Relaxed structures: P6/mmm ZrB2(11-20) on Pm-3m FeNi3(100)

2 cells of ZrB2(11-20) on 3 of FeNi3(100), with [0001] along [010]; the film is strained by −1.2% and −4.1% in the plane and +0.4% along its normal. The learned potential PET-MAD placed the film on the substrate, for up to three pairs of terminations. DFT then relaxed up to 6 Å on each side of the interface, with the rest of the substrate held and the rest of the film rigid, and the same atoms of each slab alone.

The interface (32 B, 12 Fe, 36 Ni and 16 Zr atoms), relaxed in r2SCAN+rVV10:
96
Lattice="3.5046 0 0 0 10.5138 0 0 0 40.32" pbc="T T F"
Ni 1.752 0 7.456
Ni 0 1.752 7.456
Ni 1.752 3.505 7.456
Ni 0 5.257 7.456
Ni 1.752 7.009 7.456
Ni 0 8.761 7.456
Fe 0 0 9.208
Ni 1.752 1.752 9.208
Fe 0 3.505 9.208
Ni 1.752 5.257 9.208
Fe 0 7.009 9.208
Ni 1.752 8.761 9.208
Ni 1.752 0 10.961
Ni 0 1.752 10.961
Ni 1.752 3.505 10.961
Ni 0 5.257 10.961
Ni 1.752 7.009 10.961
Ni 0 8.761 10.961
Fe 0 0 12.713
Ni 1.752 1.752 12.713
Fe 0 3.505 12.713
Ni 1.752 5.257 12.713
Fe 0 7.009 12.713
Ni 1.752 8.761 12.713
Ni 1.752 0 14.465
Ni 0 1.752 14.465
Ni 1.752 3.505 14.465
Ni 0 5.257 14.465
Ni 1.752 7.009 14.465
Ni 0 8.761 14.465
Ni 1.752 1.752 16.17
Fe 0 3.54 16.192
Ni 1.752 5.301 16.23
Ni 1.752 8.717 16.23
Fe 0 10.479 16.192
Fe 0 7.009 16.253
Ni 0 1.752 17.81
Ni 1.753 3.567 17.901
Ni 1.752 10.451 17.901
Ni 0 5.25 18.028
Ni 0 8.768 18.028
Ni 1.753 7.009 18.053
Ni 1.752 1.752 19.305
Fe 0.001 7.009 19.715
Fe 0 0.128 19.769
Fe 0 3.376 19.77
Ni 1.752 5.171 19.877
Ni 1.752 8.847 19.877
B 0.002 5.212 21.567
B 0.002 8.805 21.567
Zr 1.754 1.751 21.701
B 0.002 0.006 21.818
B 0.002 3.496 21.818
Zr 1.754 7.008 21.771
Zr 1.754 4.391 23.232
Zr 1.754 9.626 23.232
B 0.002 0.879 23.307
B 0.002 2.623 23.307
B 0.002 6.138 23.265
B 0.002 7.878 23.265
Zr 1.754 1.751 24.892
B 0.002 3.507 24.884
B 0.002 5.252 24.863
Zr 1.754 7.008 24.876
B 0.002 8.765 24.863
B 0.002 10.51 24.884
B 0.002 0.875 26.474
B 0.002 2.628 26.474
Zr 1.754 4.384 26.471
B 0.002 6.136 26.467
B 0.002 7.881 26.467
Zr 1.754 9.633 26.471
Zr 1.754 1.752 28.063
B 0.002 3.506 28.063
B 0.002 5.253 28.062
Zr 1.754 7.009 28.063
B 0.002 8.763 28.063
B 0.002 10.51 28.062
B 0.003 0.876 29.64
B 0.002 2.627 29.64
B 0.003 6.133 29.64
B 0.002 7.884 29.64
Zr 1.754 4.381 29.658
Zr 1.754 9.638 29.658
Zr 1.755 1.752 31.234
B 0.002 3.512 31.249
B 0.003 5.247 31.248
Zr 1.755 7.008 31.234
B 0.002 8.768 31.249
B 0.003 10.504 31.248
B 0.003 0.912 32.74
B 0.002 2.589 32.738
B 0.003 6.168 32.74
B 0.002 7.846 32.738
Zr 1.754 4.38 32.903
Zr 1.754 9.636 32.903

The strained slab of P6/mmm ZrB2(11-20) alone (32 B and 16 Zr atoms), relaxed in r2SCAN+rVV10:
48
Lattice="3.5046 0 0 0 10.5138 0 0 0 25.6" pbc="T T F"
Zr 1.754 1.752 7.111
Zr 1.754 7.008 7.111
B 0.001 3.543 7.306
B 0.002 5.216 7.306
B 0.001 8.8 7.306
B 0.002 10.473 7.306
B 0.001 0.887 8.788
B 0.001 2.615 8.789
Zr 1.754 4.38 8.797
B 0.001 6.144 8.788
B 0.001 7.872 8.789
Zr 1.754 9.637 8.797
B 0.001 0.001 10.405
Zr 1.754 1.751 10.404
B 0.001 3.502 10.405
B 0.001 5.258 10.405
Zr 1.754 7.008 10.404
B 0.001 8.759 10.405
B 0.001 0.876 11.997
B 0.001 2.626 11.997
Zr 1.754 4.38 12.01
B 0.001 6.133 11.997
B 0.001 7.883 11.997
Zr 1.754 9.637 12.01
Zr 1.754 1.752 13.592
B 0.002 3.506 13.592
B 0.001 5.253 13.591
Zr 1.754 7.008 13.592
B 0.002 8.763 13.592
B 0.001 10.51 13.591
B 0.002 0.876 15.169
B 0.001 2.627 15.169
Zr 1.754 4.38 15.187
B 0.002 6.133 15.169
B 0.001 7.884 15.169
Zr 1.754 9.637 15.187
Zr 1.755 1.751 16.763
B 0.001 3.511 16.778
B 0.002 5.247 16.777
Zr 1.755 7.008 16.763
B 0.001 8.768 16.778
B 0.002 10.504 16.777
B 0.002 0.911 18.269
B 0.001 2.589 18.267
B 0.002 6.168 18.269
B 0.001 7.846 18.267
Zr 1.754 4.379 18.432
Zr 1.754 9.636 18.432

The interface (32 B, 12 Fe, 36 Ni and 16 Zr atoms), relaxed in r2SCAN+rVV10:
96
Lattice="3.5046 0 0 0 10.5138 0 0 0 38.4" pbc="T T F"
Fe 0 0 6.506
Ni 1.752 1.752 6.506
Fe 0 3.505 6.506
Ni 1.752 5.257 6.506
Fe 0 7.009 6.506
Ni 1.752 8.761 6.506
Ni 1.752 0 8.259
Ni 0 1.752 8.259
Ni 1.752 3.505 8.259
Ni 0 5.257 8.259
Ni 1.752 7.009 8.259
Ni 0 8.761 8.259
Fe 0 0 10.011
Ni 1.752 1.752 10.011
Fe 0 3.505 10.011
Ni 1.752 5.257 10.011
Fe 0 7.009 10.011
Ni 1.752 8.761 10.011
Ni 1.752 0 11.763
Ni 0 1.752 11.763
Ni 1.752 3.505 11.763
Ni 0 5.257 11.763
Ni 1.752 7.009 11.763
Ni 0 8.761 11.763
Fe 0 0 13.516
Ni 1.752 1.752 13.516
Fe 0 3.505 13.516
Ni 1.752 5.257 13.516
Fe 0 7.009 13.516
Ni 1.752 8.761 13.516
Ni 0.031 1.752 15.246
Ni 1.793 3.506 15.238
Ni 1.794 10.512 15.238
Ni 3.493 5.256 15.254
Ni 1.747 7.009 15.274
Ni 3.493 8.762 15.254
Ni 1.796 1.752 16.948
Fe 0.153 0.005 17.004
Fe 0.153 3.498 17.004
Ni 1.689 5.226 16.999
Fe 0.009 7.008 16.998
Ni 1.689 8.791 16.999
Ni 2.357 0.301 18.749
Ni 2.358 3.199 18.75
Ni 3.097 5.525 18.744
Ni 3.097 8.489 18.744
Ni 0.683 1.75 19.522
Ni 1.253 7.007 19.594
Zr 1.022 4.384 20.549
Zr 1.022 9.629 20.549
B 2.718 0.892 20.692
B 2.717 2.607 20.692
B 2.836 6.153 20.678
B 2.836 7.86 20.678
Zr 1.011 1.75 22.248
B 2.776 3.516 22.219
B 2.797 5.244 22.219
B 2.797 8.768 22.219
B 2.776 10.497 22.219
Zr 1.054 7.006 22.264
B 2.782 0.876 23.829
B 2.782 2.624 23.829
Zr 1.037 4.378 23.829
B 2.798 6.133 23.832
B 2.798 7.881 23.832
Zr 1.037 9.635 23.829
Zr 1.036 1.75 25.427
B 2.792 3.504 25.421
B 2.793 5.251 25.422
Zr 1.043 7.006 25.428
B 2.793 8.761 25.423
B 2.792 10.509 25.421
B 2.793 0.876 27.015
B 2.792 2.623 27.014
Zr 1.04 4.378 27.015
B 2.793 6.133 27.015
B 2.792 7.88 27.014
Zr 1.04 9.635 27.015
Zr 1.04 1.75 28.61
B 2.793 3.503 28.592
B 2.792 5.254 28.592
Zr 1.04 7.007 28.61
B 2.793 8.759 28.592
B 2.792 10.511 28.592
B 2.792 0.881 30.201
B 2.793 2.616 30.2
Zr 1.041 4.378 30.186
B 2.792 6.138 30.201
B 2.793 7.873 30.2
Zr 1.041 9.635 30.186
B 2.793 3.538 31.692
B 2.792 5.216 31.69
B 2.793 8.795 31.692
B 2.792 10.473 31.69
Zr 1.04 1.749 31.855
Zr 1.04 7.006 31.855
